Relaxed surfaces of RhGa6 (Ccce)

Miller indices refer to the conventional cell with roughly a = 6.5 Å, b = 11.3 Å, c = 6.5 Å. A slab's termination, or an adsorbate's site, needn't be the most stable one. Unless it was free, the lattice is the bulk crystal's, which may come from another functional.

A (001) slab (24 Ga and 4 Rh atoms), relaxed in r2SCAN:
28
Lattice="6.4645 0 0 3.2323 5.6221 0 0 0 25.9545" pbc="T T F"
Ga 4.377 0.739 6.979
Ga 5.32 4.883 6.979
Ga 6.222 2.462 8.18
Ga 3.475 3.16 8.18
Rh 0 0 8.306
Ga 2.26 1.035 8.973
Ga 7.437 4.587 8.973
Ga 5.419 0.943 10.426
Ga 4.278 4.679 10.426
Ga 3.127 2.447 11.139
Ga 6.569 3.175 11.139
Rh 3.232 0 11.475
Ga 0.959 1.031 12.345
Ga 8.738 4.591 12.345
Ga 4.191 1.031 13.61
Ga 5.506 4.591 13.61
Rh 0 0 14.479
Ga 6.36 2.447 14.816
Ga 3.337 3.175 14.816
Ga 2.187 0.943 15.528
Ga 7.51 4.679 15.528
Ga 5.492 1.035 16.982
Ga 4.205 4.587 16.982
Rh 3.232 0 17.648
Ga 2.99 2.462 17.775
Ga 6.707 3.16 17.775
Ga 1.144 0.739 18.975
Ga 8.552 4.883 18.975

A (111) slab (36 Ga and 6 Rh atoms), relaxed in r2SCAN:
42
Lattice="6.485 0 0 3.2221 8.5353 0 0 0 26.2914" pbc="T T F"
Ga 3.355 3.957 7.168
Ga 5.229 0.463 7.37
Ga 5.689 3.329 7.555
Ga 1.469 2.36 7.862
Ga 2.653 6.327 7.983
Ga 6.738 7.076 8.477
Ga 4.345 8.174 8.835
Rh 3.241 1.07 9.008
Rh 4.818 5.514 9.035
Ga 6.943 4.556 9.799
Ga 4.41 3.171 9.991
Ga 5.382 0.537 10.126
Ga 2.778 5.393 10.616
Ga 1.892 2.612 10.654
Ga 2.876 0.211 11.334
Ga 5.233 6.239 11.407
Ga 3.618 8.314 11.924
Ga 6.014 2.552 12.134
Ga 7.521 6.883 12.476
Ga 3.608 3.496 12.569
Rh 3.245 5.999 13.117
Rh 1.669 1.795 13.174
Ga 7.792 4.299 13.723
Ga 3.879 0.912 13.816
Ga 5.386 5.243 14.158
Ga 4.519 8.016 14.367
Ga 6.167 1.555 14.884
Ga 8.523 7.583 14.957
Ga 3.022 5.183 15.637
Ga 2.137 2.402 15.675
Ga 6.018 7.258 16.165
Ga 6.99 4.624 16.301
Ga 4.457 3.239 16.492
Rh 6.582 2.28 17.256
Rh 8.159 6.724 17.284
Ga 3.792 8.155 17.456
Ga 4.661 0.718 17.814
Ga 2.262 1.468 18.308
Ga 3.445 5.434 18.429
Ga 5.711 4.466 18.737
Ga 6.171 7.331 18.922
Ga 1.56 3.838 19.123

A (101) slab (60 Ga and 10 Rh atoms), relaxed in r2SCAN:
70
Lattice="9.1232 0 0 0 11.2441 0 0 0 25.2627" pbc="T T F"
Ga 6.87 0.898 7.29
Ga 2.308 10.346 7.29
Ga 6.055 4.794 7.737
Ga 1.494 6.45 7.737
Ga 4.781 2.485 8.06
Ga 3.219 4.591 8.089
Ga 7.78 6.653 8.089
Ga 0.219 8.759 8.06
Rh 4.566 0.017 8.221
Rh 0.005 11.228 8.221
Ga 9.047 2.439 8.253
Ga 4.485 8.805 8.253
Ga 2.312 1.186 8.847
Ga 6.873 10.058 8.847
Ga 0.045 4.728 9.18
Ga 4.607 6.516 9.18
Ga 6.783 3.2 10.008
Ga 2.221 8.044 10.008
Ga 5.478 0.957 10.388
Ga 8.128 0.961 10.387
Rh 2.271 5.621 10.431
Rh 6.833 5.623 10.431
Ga 0.916 10.288 10.388
Ga 3.566 10.284 10.387
Ga 2.215 3.184 10.484
Ga 6.776 8.061 10.484
Ga 4.567 4.628 11.152
Ga 0.005 6.616 11.152
Ga 2.263 0.972 11.725
Ga 6.824 10.272 11.725
Rh 9.085 0.019 12.631
Ga 4.523 2.466 12.631
Ga 9.085 2.461 12.631
Ga 7.753 4.687 12.612
Ga 3.192 6.557 12.612
Ga 4.523 8.783 12.631
Ga 9.085 8.778 12.631
Rh 4.523 11.225 12.631
Ga 1.294 4.687 12.65
Ga 5.855 6.557 12.65
Ga 6.784 0.972 13.538
Ga 2.222 10.272 13.538
Ga 4.48 4.628 14.11
Ga 9.042 6.616 14.11
Ga 6.832 3.184 14.779
Rh 2.214 5.623 14.832
Rh 6.776 5.621 14.832
Ga 2.271 8.061 14.779
Ga 0.919 0.961 14.875
Ga 3.569 0.957 14.874
Ga 5.481 10.284 14.875
Ga 8.131 10.288 14.874
Ga 2.264 3.2 15.255
Ga 6.826 8.044 15.255
Ga 9.001 4.728 16.082
Ga 4.44 6.516 16.082
Ga 6.735 1.186 16.415
Ga 2.174 10.058 16.415
Rh 4.481 0.017 17.042
Ga 0 2.439 17.009
Ga 4.562 8.805 17.009
Rh 9.042 11.228 17.042
Ga 4.266 2.485 17.203
Ga 5.828 4.591 17.174
Ga 1.267 6.653 17.174
Ga 8.828 8.759 17.203
Ga 2.992 4.794 17.526
Ga 7.553 6.45 17.526
Ga 2.177 0.898 17.973
Ga 6.739 10.346 17.973
